BaTeF6 (Fm-3m)

BaTeF6 was built from CaTeF6 (Fm-3m; itself a constructed crystal) by replacing Ca by Ba.

How was it computed?
HSE06: hybrid DFT (VASP), gave the structure
r2SCAN: meta-GGA DFT (VASP), relaxed for itself
SevenNet-0: machine-learned potential, relaxed for itself
r2SCAN+D3(BJ): meta-GGA DFT (GPAW), at the HSE06 geometry

Computing times, on virtual CPUs of a shared Intel Xeon server
Method | k-points | One run
HSE06 (VASP) | 4×4×4 | not given
r2SCAN (VASP) | 5×5×5 | not given
r2SCAN+D3(BJ) (GPAW) | 5×5×5 | 2.6 min on 2 CPUs
DD-r2SCANH (VASP) | 3×3×3 | not given
HSE06+BSE (VASP) | 6×6×6 | not given
SevenNet-0 | n/a | under 1 s on 1 CPU
One run is the wall time to compute the 8-atom cell from scratch, at fixed geometry with those k-points, plus any analysis of its bands, orbitals and charges, which differs between methods. One run of DD-r2SCANH (VASP) leaves out the run for its permittivity. Semilocal runs correct the energies, forces and stresses of HSE06 (VASP) for a coarse k-mesh, and a single run's time leaves them out. The time of a method with +BSE in its name includes its semilocal bands and screening, but not the run whose gap it borrows.

Spin-orbit coupling is left out of the properties listed below, though the crystal holds Te.

Where are the atoms?
The crystal is cubic, Fm-3m (No. 225), with a = 9.323 Å. Its sites are F 24e (0, 0, 0.278); Ba 4a (0, 0, 0); Te 4b (0, 0, 1/2). Ba has 6 F at 2.59 Å; Te has 6 F at 2.07 Å.

What does the calculation predict?
Band gap (eV): HSE06 gives 5.67, r2SCAN gives 4.83, r2SCAN+D3(BJ) gives 4.80
Formation energy (eV/atom): HSE06 gives −2.831, r2SCAN gives −2.912, SevenNet-0 gives −2.701
Volume per atom (Å³): HSE06 gives 25.32, r2SCAN gives 25.37, SevenNet-0 gives 25.96
Bulk modulus (GPa): SevenNet-0 gives 41
Harmonic-mean electron mass (m_e): r2SCAN gives 1.364
Harmonic-mean hole mass (m_e): r2SCAN gives 1.06
Shear modulus (GPa): SevenNet-0 gives 14
Highest TO phonon at Γ (cm⁻¹): r2SCAN gives 552, SevenNet-0 gives 507

In HSE06 the gap is direct; the valence edge is mainly F p and Te s; the conduction edge is mainly Te p and F p. The hybrid DD-r2SCANH in the program VASP disagrees on the band gap, giving 8.34 eV. Excitons were added by the Bethe-Salpeter equation (HSE06+BSE, in VASP), on PBEsol bands moved rigidly to the gap of HSE06. In tests, such excitons' binding energies lay up to 35% above those of published calculations. The ions are held still. In a polar crystal their screening weakens the real binding, at times severalfold if it is well under 1 eV. The equation's k-mesh and limited bands can put its refractive index 5% off, or 10% near the absorption edge. HSE06's gap is often 1 to 3 eV too narrow in a wide-gap crystal, and about 1 eV in a thin film, which puts the excitons too low by as much, and an index up to 15% too high. In HSE06+BSE, the lowest direct exciton's binding energy is 1.86 eV, the lowest bright exciton's energy is 3.81 eV and the mean refractive index at 589 nm is 1.59. The binding energy counts from the smallest direct gap, and that exciton is bright.

What is known of its stability?
At 0 K, PBEsol in the program VASP finds a vibration that is very soft or unstable.